Relaxed point defects in Lu3AlO6 (R-3)

Each is one defect in a periodic cell, named by the atoms that it adds and removes. Nearby atoms may have rearranged, and its site needn't be the most stable one. Unless it was free, the lattice is the bulk crystal's, which may come from another functional.

One interstitial Li atom (Al18LiLu54O108, charge +1), relaxed in r2SCAN:
181
Lattice="4.53 -7.8462 10.4285 -9.06 0 10.4285 -4.53 -7.8462 -10.4285" pbc="T T T"
Al -4.53 -7.846 -10.328
Li -4.53 -7.844 -7.416
O -5.521 -9.137 -6.272
O -2.916 -8.058 -6.272
O -5.153 -6.342 -6.272
Al -4.53 -7.846 -5.057
O -3.886 -9.382 -4.182
O -6.183 -7.635 -4.182
O -3.522 -6.519 -4.181
O -1.525 -10.242 -2.321
O -8.108 -9.25 -2.321
O -3.957 -4.045 -2.321
Lu -3.695 -9.955 -2.096
Lu -6.775 -7.514 -2.096
Lu -3.121 -6.067 -2.096
Lu -1.41 -12.227 -1.363
Lu -6.817 -10.795 -1.353
Lu -9.885 -8.357 -1.363
Lu -0.832 -8.351 -1.353
Lu -5.941 -4.389 -1.353
Lu -2.296 -2.952 -1.363
O -5.478 -9.057 -1.148
O -3.007 -8.061 -1.149
O -5.105 -6.418 -1.148
O -0.577 -14.262 -1.045
O -12.064 -8.061 -1.045
O -0.949 -1.213 -1.045
O -3.524 -11.748 -0.721
O -8.413 -6.766 -0.721
O -1.654 -5.022 -0.721
Al -4.53 -7.845 0.002
O -1.024 -11.727 0.704
O -7.386 -10.681 0.732
O -9.645 -8.941 0.704
O -0.646 -8.9 0.732
O -5.558 -3.954 0.732
O -2.921 -2.868 0.705
O -3.964 -9.264 1.156
O -6.041 -7.627 1.156
O -3.585 -6.646 1.156
O -1.489 -15.48 1.328
O -12.662 -6.662 1.328
O 0.561 -1.394 1.327
Lu -3.159 -11.273 1.351
Lu -8.184 -7.319 1.35
Lu -2.248 -4.944 1.351
Al -9.027 -10.483 1.742
Al 0.003 -10.421 1.742
Al -4.566 -2.632 1.743
Lu -0.882 -13.439 2.083
Lu -5.938 -9.617 2.135
Lu -11.199 -8.208 2.084
Lu -2.292 -8.179 2.136
Lu -5.36 -5.741 2.136
Lu -1.51 -1.888 2.084
O -3.028 -13.261 2.323
O -5.114 -11.642 2.341
O -0.95 -6.452 2.341
O -9.971 -6.438 2.323
O -7.527 -5.442 2.34
O -0.591 -3.837 2.324
O -8.4 -12.012 2.763
O 0.632 -11.962 2.764
O -10.676 -10.258 2.764
O -1.67 -10.253 2.758
O -8.046 -9.119 2.758
O 1.013 -9.113 2.763
O -3.875 -4.165 2.758
O -6.204 -2.411 2.763
O -3.546 -1.317 2.765
Al -4.539 -13.066 3.491
Al -9.046 -5.227 3.49
Al -0.005 -5.243 3.49
O -5.544 -9.174 4.214
O -2.872 -8.059 4.214
O -5.174 -6.302 4.214
O -3.95 -14.504 4.629
O -6.052 -12.862 4.648
O -3.585 -11.868 4.647
O -8.486 -6.652 4.647
O 0.576 -6.655 4.648
O -10.587 -5.018 4.629
O -1.519 -5.016 4.648
O -8.114 -4.019 4.648
O 0.947 -4.014 4.628
Lu -8.226 -12.568 4.847
Lu 0.838 -12.558 4.833
Lu -11.296 -10.137 4.832
Lu -2.245 -10.13 4.848
Lu -7.651 -8.683 4.848
Lu 1.408 -8.684 4.847
Lu -3.695 -4.724 4.848
Lu -6.773 -2.283 4.847
Lu -3.133 -0.84 4.833
Al -4.53 -7.845 5.23
Lu -5.94 -14.848 5.607
Lu -2.295 -13.401 5.602
Lu -5.371 -10.97 5.612
Lu -10.459 -7.003 5.602
Lu -1.404 -7.011 5.612
Lu -6.816 -5.555 5.612
Lu 2.239 -5.565 5.607
Lu -9.889 -3.123 5.607
Lu -0.836 -3.132 5.602
O -10.014 -11.67 5.807
O -0.945 -11.683 5.799
O -7.545 -10.674 5.807
O 1.524 -10.682 5.807
O -9.646 -9.031 5.798
O -0.573 -9.042 5.807
O -5.473 -3.82 5.807
O -2.999 -2.822 5.798
O -5.101 -1.184 5.808
O -3.887 -9.391 6.243
O -6.19 -7.63 6.243
O -3.514 -6.516 6.243
Al -9.062 -10.46 6.958
Al 0.001 -10.462 6.958
Al -4.529 -2.613 6.958
O -5.561 -14.409 7.695
O -2.879 -13.292 7.674
O -5.189 -11.538 7.694
O -10.072 -6.551 7.673
O -1.002 -6.569 7.694
O 1.67 -5.456 7.695
O -7.399 -5.428 7.694
O -9.699 -3.67 7.695
O -0.638 -3.692 7.673
O -8.49 -11.898 8.111
O -1.519 -10.247 8.112
O -8.116 -9.252 8.112
O 0.96 -9.248 8.112
O -3.955 -4.037 8.112
O -6.06 -2.389 8.112
Lu -7.667 -13.926 8.337
Lu -3.699 -9.949 8.323
Lu -6.768 -7.513 8.323
Lu 2.304 -7.522 8.337
Lu -3.124 -6.074 8.323
Lu -8.227 -2.089 8.337
Al -4.541 -13.073 8.7
Al -9.052 -5.222 8.701
Al 0.003 -5.24 8.7
Lu -6.828 -10.791 9.085
Lu -0.831 -8.362 9.085
Lu -5.932 -4.383 9.084
O -5.482 -9.056 9.286
O -3.006 -8.064 9.286
O -5.103 -6.416 9.286
O -6.209 -12.877 9.733
O -3.524 -11.752 9.711
O -8.417 -6.764 9.71
O 0.666 -6.784 9.733
O -1.651 -5.021 9.71
O -8.048 -3.876 9.733
Al -4.53 -7.845 10.436
O -7.398 -10.669 11.169
O -0.65 -8.917 11.169
O -5.542 -3.95 11.169
O -3.958 -9.273 11.589
O -6.052 -7.627 11.589
O -3.58 -6.636 11.589
Lu -6.766 -12.744 11.818
Lu -3.133 -11.304 11.793
Lu -8.223 -7.326 11.792
Lu 0.83 -7.332 11.818
Lu -2.234 -4.907 11.792
Lu -7.655 -3.46 11.818
Lu -5.932 -9.612 12.559
Lu -2.299 -8.176 12.559
Lu -5.359 -5.748 12.559
O -5.107 -11.651 12.768
O -0.946 -6.442 12.768
O -7.537 -5.443 12.768
O -5.541 -9.177 14.644
O -2.871 -8.055 14.645
O -5.178 -6.304 14.645
Al -4.53 -7.845 15.658
O -3.885 -9.381 16.682
O -6.183 -7.636 16.682
O -3.522 -6.519 16.682

One interstitial Mg atom (Al8Lu24MgO48, charge +2), loosely relaxed in r2SCAN:
81
Lattice="0 0 -10.4285 -9.06 5.2308 -3.4762 9.06 5.2308 -3.4762" pbc="T T T"
O 0.562 9.085 -15.954
Lu -1.58 8.488 -15.368
O 5.227 6.271 -14.595
O 2.957 8.058 -14.637
Al -9.055 5.231 -13.776
O -0.972 9.165 -13.257
O 3.86 4.154 -13.153
O 0.579 3.789 -12.763
O -1.483 5.459 -12.77
O 0.964 6.453 -12.797
Lu -3.619 5.782 -12.621
Lu 2.303 8.177 -12.583
O 7.592 5.436 -12.478
Lu 5.357 5.734 -12.499
Lu -6.555 4.851 -11.89
Al -0.002 10.458 -11.91
Lu -1.402 3.468 -11.826
Lu 2.222 4.908 -11.771
Lu -0.797 7.337 -11.792
O -5.403 6.645 -11.634
O 3.575 6.648 -11.597
O -2.955 7.643 -11.592
O 5.504 3.874 -11.155
O -3.513 3.969 -11.214
O 2.82 2.804 -11.117
O 0.67 8.943 -11.118
Mg -9.052 5.233 -10.954
O -1.02 4.022 -9.787
O -7.435 5.034 -9.786
O 1.674 5.045 -9.677
O -0.609 6.839 -9.7
O -3.982 6.446 -9.294
O 5.112 6.403 -9.322
O 2.996 8.071 -9.289
Lu -3.191 4.435 -9.147
Lu 5.934 4.379 -9.098
O 0.916 1.173 -9.002
Lu 2.294 2.957 -9.022
Lu 0.846 8.383 -9.007
Al 0.016 5.304 -8.706
Lu -0.918 2.36 -8.415
Lu -5.953 6.103 -8.316
Lu 3.145 6.09 -8.294
Lu -2.297 7.512 -8.35
O -3.048 2.456 -8.16
O 3.973 4.046 -8.119
O -5.138 4.077 -8.119
O -0.947 9.243 -7.926
O 0.609 3.761 -7.68
O -1.676 5.434 -7.74
O 7.415 5.417 -7.641
O 1.022 6.619 -7.641
Al -4.546 2.626 -6.977
Al 4.55 2.627 -6.975
O -0.638 1.498 -6.309
O -2.967 7.566 -6.31
O -5.615 6.511 -6.223
O 3.537 6.494 -6.202
O 2.994 2.838 -5.845
O -3.588 3.789 -5.819
O 5.495 3.835 -5.811
Lu -2.24 5.477 -5.674
Lu 0.831 3.128 -5.622
Lu 6.842 5.541 -5.531
Lu 1.419 6.996 -5.545
Al 4.591 7.799 -5.231
Lu -5.352 4.714 -4.873
Lu -2.303 2.258 -4.839
Lu 3.705 4.698 -4.819
O -0.601 6.592 -4.681
O -0.957 3.973 -4.642
O 1.521 4.997 -4.643
O -7.525 5.016 -4.449
O -3.862 6.291 -4.263
O 0.987 1.332 -4.162
Al 0.004 5.209 -3.5
O -5.063 4.109 -2.834
O -2.827 2.343 -2.747
Lu 1.381 1.77 -2.052
Al 4.462 2.589 -1.753
O -0.577 1.434 -0.971

One interstitial Mg atom (Al8Lu24MgO48), loosely relaxed in r2SCAN:
81
Lattice="0 0 -10.4285 -9.06 5.2308 -3.4762 9.06 5.2308 -3.4762" pbc="T T T"
O 0.567 9.062 -15.867
Lu -1.572 8.499 -15.469
O 2.987 8.017 -14.718
Al -9.058 5.231 -13.615
O -1.115 8.945 -13.391
O 0.968 6.434 -12.873
O 0.566 3.745 -12.792
O -1.473 5.454 -12.807
Lu 2.329 8.19 -12.665
Lu -3.609 5.762 -12.644
Lu 5.352 5.733 -12.531
O 7.572 5.442 -12.38
Lu -6.575 4.852 -11.985
Lu -0.787 7.347 -11.86
Lu -1.391 3.47 -11.826
Lu 2.211 4.888 -11.836
O -5.38 6.656 -11.718
O 3.562 6.646 -11.645
O -2.957 7.636 -11.617
O 5.45 3.866 -11.243
O -3.494 3.955 -11.227
O 0.735 8.864 -11.232
O -0.608 1.504 -11.136
O 2.796 2.796 -11.149
Al -4.494 7.866 -10.505
O -7.19 5.021 -9.91
O -1.031 4.125 -9.82
O 1.676 5.075 -9.745
O -0.613 6.927 -9.702
O 5.089 6.404 -9.399
O -3.985 6.46 -9.331
O 2.963 8.1 -9.315
Lu 5.928 4.345 -9.19
Lu -3.183 4.456 -9.168
Lu 2.294 2.959 -9.058
Lu 0.802 8.495 -8.981
O 0.928 1.186 -8.908
Al 0.018 5.348 -8.747
Lu -0.913 2.347 -8.516
Lu -5.967 6.106 -8.385
Lu 3.128 6.106 -8.359
Lu -2.308 7.522 -8.349
O -3.074 2.474 -8.244
O 3.975 4.056 -8.167
O -5.135 4.08 -8.142
O 0.629 3.81 -7.772
O 7.31 5.395 -7.762
O -1.677 5.458 -7.752
O 1.023 6.64 -7.667
O -0.999 9.187 -7.663
Mg -0.002 0.004 -7.059
Al -4.564 2.635 -7.028
O -0.755 1.73 -6.439
O 3.558 6.476 -6.268
O -3.053 7.507 -6.343
O -5.691 6.468 -6.228
O 3.003 2.854 -5.923
O -3.6 3.78 -5.856
O 5.534 3.847 -5.84
Lu 0.801 3.159 -5.717
Lu -2.266 5.477 -5.695
Lu 1.419 6.995 -5.575
Lu 6.957 5.519 -5.511
Al 4.623 7.774 -5.27
Lu -2.301 2.24 -4.909
Lu -5.359 4.702 -4.873
Lu 3.726 4.702 -4.885
O -0.605 6.562 -4.764
O -0.966 3.976 -4.665
O 1.528 4.989 -4.688
O 1.018 1.438 -4.287
O -3.888 6.279 -4.275
O -7.453 5.005 -4.187
O 5.243 6.255 -4.194
Al 0.001 0.003 -3.932
Al 0 5.19 -3.551
O -4.975 4.065 -2.864
O 3.829 4.142 -2.793
O -2.756 2.301 -2.75
Lu 1.302 1.674 -2.033
Al 4.423 2.572 -1.796

One interstitial Mg atom (Al8Lu24MgO48, charge +1, atomic moments summing to 0.5 μB), loosely relaxed in r2SCAN:
81
Lattice="0 0 -10.4285 -9.06 5.2308 -3.4762 9.06 5.2308 -3.4762" pbc="T T T"
O 0.564 9.072 -15.91
Lu -1.57 8.498 -15.431
O 2.976 8.028 -14.7
O -1.082 8.991 -13.35
O 0.969 6.447 -12.859
O 0.57 3.769 -12.782
O -1.481 5.454 -12.805
Lu 2.331 8.186 -12.653
Lu -3.62 5.766 -12.645
Lu 5.35 5.732 -12.524
O 7.576 5.439 -12.433
Lu -6.572 4.856 -11.952
Lu -0.798 7.323 -11.851
Lu -1.399 3.473 -11.835
Lu 2.214 4.907 -11.818
O -5.391 6.656 -11.7
O 3.566 6.651 -11.636
O -2.96 7.635 -11.611
O -0.598 1.471 -11.255
O 5.464 3.871 -11.221
O -3.503 3.958 -11.231
O 0.727 8.862 -11.177
O 2.8 2.804 -11.144
Al 0.001 -0.001 -10.197
O -7.243 5.028 -9.871
O -1.026 4.081 -9.815
O 1.676 5.068 -9.727
O -0.612 6.89 -9.71
O 5.102 6.399 -9.382
O -3.983 6.451 -9.327
O 2.979 8.085 -9.307
Lu 5.925 4.347 -9.173
Lu -3.182 4.442 -9.167
Lu 2.291 2.964 -9.05
O 0.923 1.182 -8.957
Lu 0.824 8.433 -8.975
Al 0.016 5.325 -8.745
Lu -0.916 2.344 -8.48
Lu -5.943 6.111 -8.372
Lu -2.307 7.513 -8.359
Lu 3.144 6.094 -8.343
O -3.066 2.465 -8.224
O 3.977 4.05 -8.157
O -5.134 4.079 -8.136
O -1.675 5.449 -7.756
O -0.975 9.21 -7.781
O 0.623 3.795 -7.747
O 7.314 5.402 -7.7
O 1.028 6.635 -7.667
Al -9.058 5.231 -7.642
Mg 0.002 0.002 -7.158
Al -4.557 2.632 -7.019
Al 4.558 2.631 -7.018
O -0.732 1.675 -6.398
O 3.551 6.48 -6.252
O -3.019 7.534 -6.338
O -5.661 6.487 -6.232
O 2.993 2.849 -5.905
O -3.595 3.787 -5.852
O 5.511 3.839 -5.83
Lu 0.805 3.156 -5.698
Lu -2.256 5.483 -5.695
Lu 1.422 6.996 -5.571
Lu 6.892 5.529 -5.501
Al 4.605 7.788 -5.269
Lu -2.315 2.263 -4.895
Lu -5.353 4.707 -4.884
Lu 3.707 4.696 -4.865
O -0.964 3.978 -4.661
O 1.521 4.993 -4.682
O -0.601 6.573 -4.748
O -7.486 5.009 -4.303
O -3.879 6.286 -4.281
O 1.022 1.429 -4.221
O 5.236 6.255 -4.192
Al 0 5.198 -3.543
O -5.014 4.081 -2.862
O -2.785 2.316 -2.756
O 3.835 4.148 -2.775
Lu 1.344 1.727 -2.017
Al 4.442 2.582 -1.792

One interstitial Zn atom (Al8Lu24O48Zn, charge +2), loosely relaxed in r2SCAN:
81
Lattice="0 0 -10.4285 -9.06 5.2308 -3.4762 9.06 5.2308 -3.4762" pbc="T T T"
O 0.562 9.075 -16.041
Lu -1.565 8.506 -15.387
O 2.937 8.062 -14.655
Al -9.059 5.23 -13.834
O -0.987 9.143 -13.261
O 3.862 4.157 -13.18
O 0.576 3.794 -12.783
O -1.489 5.457 -12.791
O 0.958 6.454 -12.813
O 7.579 5.439 -12.565
Lu -3.628 5.776 -12.639
Lu 2.301 8.171 -12.592
Lu 5.351 5.737 -12.529
Lu -6.581 4.854 -11.912
Lu -1.408 3.463 -11.849
Lu 2.221 4.908 -11.797
Lu -0.804 7.327 -11.802
O -5.416 6.643 -11.652
O 3.574 6.646 -11.618
O -2.966 7.64 -11.615
O 5.513 3.886 -11.177
O -3.52 3.966 -11.23
O 2.829 2.812 -11.144
O 0.664 8.934 -11.141
Al 4.515 7.854 -10.471
O -1.024 4.005 -9.801
O -7.422 5.036 -9.785
O 1.67 5.039 -9.703
O -0.613 6.824 -9.721
O -3.98 6.444 -9.316
O 5.112 6.405 -9.337
O 2.998 8.067 -9.309
Lu -3.189 4.432 -9.161
O 0.92 1.179 -9.089
Lu 2.291 2.958 -9.055
Lu 5.926 4.382 -9.111
Lu 0.842 8.375 -9.034
Al 0.014 5.294 -8.725
Lu -0.911 2.336 -8.436
Lu -2.296 7.512 -8.371
Lu -5.941 6.105 -8.329
Lu 3.141 6.088 -8.323
O -3.043 2.449 -8.175
O 3.967 4.045 -8.142
O -5.136 4.073 -8.138
O -0.951 9.242 -7.982
O -1.674 5.431 -7.756
O 0.611 3.744 -7.702
O 7.407 5.421 -7.666
O 1.021 6.605 -7.665
Zn 0.002 0 -7.475
Al 4.544 2.626 -6.995
O -0.65 1.515 -6.309
O -2.954 7.573 -6.324
O -5.603 6.52 -6.247
O 3.53 6.498 -6.228
O 2.991 2.836 -5.862
O -3.589 3.792 -5.839
O 5.487 3.832 -5.833
Lu -2.243 5.482 -5.689
Lu 0.832 3.138 -5.636
Lu 6.835 5.541 -5.561
Lu 1.417 6.996 -5.574
Al 4.578 7.804 -5.249
Al 0.001 0 -4.969
Lu -5.356 4.719 -4.899
Lu -2.311 2.266 -4.847
Lu 3.701 4.699 -4.846
O -0.958 3.979 -4.662
O 1.52 5.002 -4.664
O -0.6 6.6 -4.698
O -7.527 5.014 -4.507
O -3.864 6.296 -4.28
O 0.993 1.337 -4.189
O 5.213 6.274 -4.192
Al 0.003 5.213 -3.518
O -2.843 2.349 -2.768
O -5.081 4.116 -2.85
Lu 1.384 1.77 -2.081
Al 4.469 2.595 -1.774
O -0.581 1.433 -1.029

One interstitial Zn atom (Al8Lu24O48Zn), loosely relaxed in r2SCAN:
81
Lattice="0 0 -10.4285 -9.06 5.2308 -3.4762 9.06 5.2308 -3.4762" pbc="T T T"
Al -4.482 7.869 -15.654
Lu -1.361 8.724 -15.394
O 2.811 8.128 -14.662
O 5.061 6.355 -14.617
Zn -0.002 10.457 -14.01
Al 0.003 5.259 -13.907
O 3.893 4.174 -13.187
O 7.449 5.453 -13.109
O -1.041 9.028 -13.06
O -1.529 5.465 -12.77
O 0.954 6.477 -12.757
O 0.591 3.856 -12.731
Lu 5.365 5.747 -12.576
Lu -3.709 5.752 -12.568
Lu 2.312 8.196 -12.55
Al -4.572 2.646 -12.178
Lu -6.875 4.925 -11.914
Lu -1.411 3.468 -11.84
Lu 2.253 4.94 -11.78
Lu -0.835 7.279 -11.736
O -5.511 6.622 -11.6
O 3.594 6.657 -11.587
O -3.016 7.607 -11.552
O -3.538 3.967 -11.175
O 5.631 3.965 -11.189
O 2.977 2.905 -11.139
O 0.672 8.884 -11.033
Al 4.552 7.832 -10.429
O -1.016 3.883 -9.758
O 1.669 5.003 -9.709
O -0.627 6.72 -9.679
O 0.994 1.286 -9.631
O -7.31 5.045 -9.57
O -3.966 6.405 -9.294
O 5.134 6.397 -9.282
O 3.043 8.025 -9.256
Lu 2.296 2.941 -9.1
Lu -3.126 4.372 -9.092
Lu 5.944 4.358 -9.076
Lu 0.869 8.262 -8.956
Al -0.005 5.179 -8.7
Lu -0.825 2.048 -8.435
Lu -2.296 7.507 -8.363
Lu 3.151 6.045 -8.308
Lu -5.884 6.104 -8.262
O -0.957 9.236 -8.276
O -2.98 2.377 -8.124
O -5.081 4.048 -8.074
O 3.967 4.023 -8.112
Al -9.051 5.232 -8.103
O 0.621 3.602 -7.711
O -1.669 5.412 -7.699
O 1.028 6.431 -7.66
O 7.365 5.438 -7.564
Al 4.506 2.604 -6.956
O -2.853 7.639 -6.283
O 3.5 6.518 -6.235
O -5.506 6.559 -6.205
O 0.617 8.956 -6.157
O -0.712 1.615 -6.106
O 2.976 2.821 -5.806
O -3.564 3.824 -5.814
O 5.428 3.815 -5.782
Lu 0.809 3.134 -5.597
Lu -2.223 5.568 -5.615
Lu 1.402 7.001 -5.62
Lu 6.723 5.576 -5.489
Lu -5.352 4.721 -4.885
Lu -2.336 2.314 -4.789
Lu 3.661 4.713 -4.832
O -7.518 5.015 -4.8
O -0.96 4.04 -4.601
O 1.503 5.014 -4.633
O -0.568 6.693 -4.649
O -3.853 6.311 -4.222
O 1.033 1.373 -4.079
O -5.191 4.172 -2.804
O -2.926 2.414 -2.733
Lu 1.47 1.854 -2.005
O -0.584 1.443 -1.325
Al -0.001 0.001 -0.191

One interstitial Zn atom (Al8Lu24O48Zn, charge -2), loosely relaxed in r2SCAN:
81
Lattice="0 0 -10.4285 -9.06 5.2308 -3.4762 9.06 5.2308 -3.4762" pbc="T T T"
Al -4.468 7.874 -15.659
Lu -1.336 8.728 -15.374
O 2.802 8.018 -14.738
O 5.029 6.329 -14.63
Al 0.008 5.244 -13.909
O -1.244 8.69 -13.265
O 7.454 5.441 -13.103
O 0.971 6.484 -12.808
O 0.599 3.868 -12.673
O -1.517 5.463 -12.748
Lu -3.701 5.748 -12.574
Lu 5.349 5.741 -12.597
Lu 2.345 8.257 -12.597
Lu -1.425 3.461 -11.856
Lu -6.86 4.924 -11.942
Lu 2.266 4.968 -11.805
Lu -0.811 7.272 -11.758
O -5.47 6.669 -11.713
O 3.579 6.682 -11.617
O -3.005 7.593 -11.491
O -3.551 3.967 -11.176
O 5.587 3.995 -11.238
O 3.01 2.95 -11.126
O 0.711 8.851 -11.019
Al -4.56 7.822 -10.445
Al 4.555 7.826 -10.445
O -6.652 5.004 -9.863
O -1.035 3.92 -9.787
O 1.675 5.038 -9.753
O 1.01 1.293 -9.688
O -0.629 6.723 -9.664
O -3.975 6.425 -9.268
O 5.124 6.374 -9.335
O 3.047 8 -9.225
Lu 2.307 2.958 -9.103
Lu 5.978 4.318 -9.109
Lu -3.156 4.382 -9.098
Lu 0.877 8.24 -8.949
Al -0.004 5.175 -8.719
Lu -0.845 2.06 -8.485
Lu -2.296 7.503 -8.366
O -3.056 2.387 -8.256
Lu 3.159 6.015 -8.334
Lu -5.893 6.128 -8.257
O -0.959 9.24 -8.3
O 3.998 4.022 -8.129
O -5.075 4.064 -7.962
O 0.684 3.645 -7.779
O -1.676 5.408 -7.701
O 1.034 6.42 -7.678
O 7.306 5.428 -7.541
Al -0.009 10.448 -7.155
Zn 0.053 0.079 -6.729
O -1.069 2.159 -6.413
O 3.509 6.471 -6.278
O -2.852 7.623 -6.291
O -5.499 6.571 -6.155
O 0.606 8.951 -6.157
O 2.947 2.811 -5.862
O -3.576 3.812 -5.793
O 5.406 3.807 -5.757
Lu 0.713 3.069 -5.653
Lu -2.213 5.547 -5.616
Lu 1.395 6.966 -5.636
Lu 6.689 5.574 -5.472
Al 4.468 7.859 -5.239
Lu -5.35 4.718 -4.908
Lu 3.615 4.689 -4.861
Lu -2.382 2.304 -4.795
O -7.526 4.996 -4.819
O 1.469 4.959 -4.669
O -0.554 6.64 -4.716
Al 0.033 0.044 -4.463
O -0.983 4.02 -4.495
O -3.833 6.304 -4.22
O 1.071 1.451 -3.96
O -5.165 4.153 -2.835
O 3.867 4.163 -2.797
O -2.948 2.403 -2.7
Lu 1.491 1.873 -1.904
O -0.603 1.434 -1.33

One interstitial Zn atom (Al8Lu24O48Zn, charge -4), loosely relaxed in r2SCAN:
81
Lattice="0 0 -10.4285 -9.06 5.2308 -3.4762 9.06 5.2308 -3.4762" pbc="T T T"
Lu -1.301 8.698 -15.374
O 2.974 7.928 -14.72
Al -0.014 5.249 -13.856
Zn 0.24 9.976 -13.717
O -1.46 8.468 -13.274
O 7.472 5.422 -13.098
O 0.966 6.452 -12.762
O 0.603 3.85 -12.654
O -1.495 5.447 -12.658
Lu 2.298 8.329 -12.697
Lu 5.362 5.731 -12.583
Lu -3.672 5.747 -12.546
Lu -6.857 4.855 -11.994
Lu -1.394 3.441 -11.78
Lu 2.272 4.975 -11.783
O -5.437 6.687 -11.759
Lu -0.77 7.291 -11.688
O 3.576 6.665 -11.598
Al 0.075 10.391 -11.481
O -2.994 7.571 -11.401
O 5.537 3.987 -11.256
O -3.494 3.95 -11.153
O 2.977 2.912 -11.142
O 0.637 8.824 -10.785
Al -4.559 7.803 -10.434
Al 4.508 7.795 -10.413
O -6.304 5.026 -9.991
O -1.029 3.834 -9.704
O 1.666 4.996 -9.725
O 0.977 1.248 -9.63
O -0.613 6.661 -9.58
O 5.097 6.367 -9.292
O -3.958 6.407 -9.223
Lu 2.289 2.91 -9.108
Lu -3.162 4.33 -9.052
Lu 5.957 4.298 -9.128
O 3.03 7.973 -9.149
Lu 0.869 8.201 -8.753
Al -0.009 5.112 -8.657
Lu -2.298 7.475 -8.356
Lu -0.806 1.898 -8.292
Lu 3.135 5.977 -8.288
Lu -5.898 6.098 -8.286
O -1 9.241 -8.316
O -3.041 2.345 -8.174
O 3.987 3.998 -8.122
O -5.096 4.052 -7.892
O 0.698 3.583 -7.737
O -1.694 5.36 -7.664
O 7.349 5.418 -7.618
O 1.038 6.318 -7.569
O 0.637 8.882 -6.377
O -1 2.177 -6.251
O 3.554 6.449 -6.265
O -2.869 7.595 -6.291
O -5.494 6.572 -6.176
O 2.963 2.817 -5.84
O -3.588 3.798 -5.768
O 5.409 3.798 -5.751
Lu 0.735 3.13 -5.595
Lu -2.224 5.533 -5.594
Lu 6.72 5.541 -5.535
Lu 1.403 7.014 -5.499
Al 4.542 7.83 -5.23
Al -4.475 7.867 -5.23
Lu -5.354 4.718 -4.904
Lu 3.64 4.702 -4.851
Lu -2.395 2.302 -4.771
O -7.506 5.042 -4.828
O -0.571 6.579 -4.715
O 1.493 4.97 -4.594
O -0.999 4.034 -4.428
O -3.845 6.296 -4.205
O 5.119 6.28 -4.208
O 1.033 1.428 -4.062
Al 9.041 5.235 -3.697
O -5.102 4.118 -2.838
O 3.855 4.163 -2.793
O -2.889 2.39 -2.672
Lu 1.494 1.868 -1.995
O -0.575 1.41 -1.362

One interstitial Zn atom (Al8Lu24O48Zn, charge -3, atomic moments summing to 0.5 μB), loosely relaxed in r2SCAN:
81
Lattice="0 0 -10.4285 -9.06 5.2308 -3.4762 9.06 5.2308 -3.4762" pbc="T T T"
Lu -1.245 8.774 -15.256
O 2.861 7.941 -14.789
Al -0.003 5.238 -13.9
O -1.295 8.717 -13.16
O 7.513 5.442 -12.972
O 0.946 6.484 -12.805
O -1.522 5.453 -12.746
Lu 2.287 8.32 -12.686
O 0.585 3.876 -12.65
Lu -3.689 5.744 -12.598
Lu 5.366 5.75 -12.589
Al 4.588 2.666 -12.183
Lu -6.81 4.908 -12.063
Lu -1.431 3.456 -11.826
Lu 2.255 4.991 -11.801
O -5.436 6.697 -11.804
O 3.561 6.706 -11.655
Lu -0.824 7.262 -11.719
O -3.015 7.573 -11.466
O -3.535 3.953 -11.194
O 5.6 4.012 -11.224
O 3.01 2.973 -11.114
O 0.637 8.808 -10.931
Al 4.508 7.823 -10.451
Al -4.573 7.804 -10.45
Zn -8.509 5.361 -10.205
O -6.226 4.945 -10.057
O 1.004 1.32 -9.784
O 1.639 5.033 -9.752
O -1.073 3.901 -9.749
O -0.671 6.718 -9.617
O 5.085 6.379 -9.33
O -4.009 6.443 -9.229
O 3.015 7.989 -9.207
Lu 2.264 2.944 -9.077
Lu 5.931 4.313 -9.094
Lu -3.232 4.386 -9.093
Lu 0.844 8.234 -8.875
Al -0.052 5.177 -8.704
Lu -0.8 2.033 -8.407
Lu 3.123 6.007 -8.334
Lu -6.024 6.12 -8.315
Lu -2.336 7.508 -8.331
O -1.008 9.263 -8.285
O -3.062 2.398 -8.22
O 3.962 4.022 -8.116
Al -8.981 5.225 -7.973
O -5.149 4.079 -7.903
O 0.626 3.69 -7.757
O -1.732 5.405 -7.69
O 7.353 5.431 -7.637
O 1.013 6.399 -7.65
O -1.057 2.02 -6.333
O 3.53 6.435 -6.291
O -5.527 6.611 -6.193
O -2.826 7.662 -6.247
O 0.614 8.927 -6.247
O 2.947 2.833 -5.862
O -3.579 3.823 -5.815
O 5.403 3.811 -5.784
Lu 0.709 3.052 -5.666
Lu -2.221 5.578 -5.607
Lu 6.697 5.56 -5.577
Lu 1.393 6.962 -5.613
Al 4.499 7.83 -5.261
Lu -5.356 4.731 -4.98
Lu 3.625 4.688 -4.855
Lu -2.406 2.325 -4.808
O -7.529 5.004 -4.837
O -0.559 6.653 -4.692
O 1.471 4.954 -4.649
O -0.997 4.037 -4.522
O -3.856 6.312 -4.24
O 5.102 6.298 -4.22
O 0.948 1.493 -3.905
Al 9.017 5.229 -3.682
O -5.112 4.121 -2.898
O 3.877 4.189 -2.784
O -2.925 2.392 -2.717
Lu 1.475 1.886 -1.873
O -0.651 1.418 -1.323
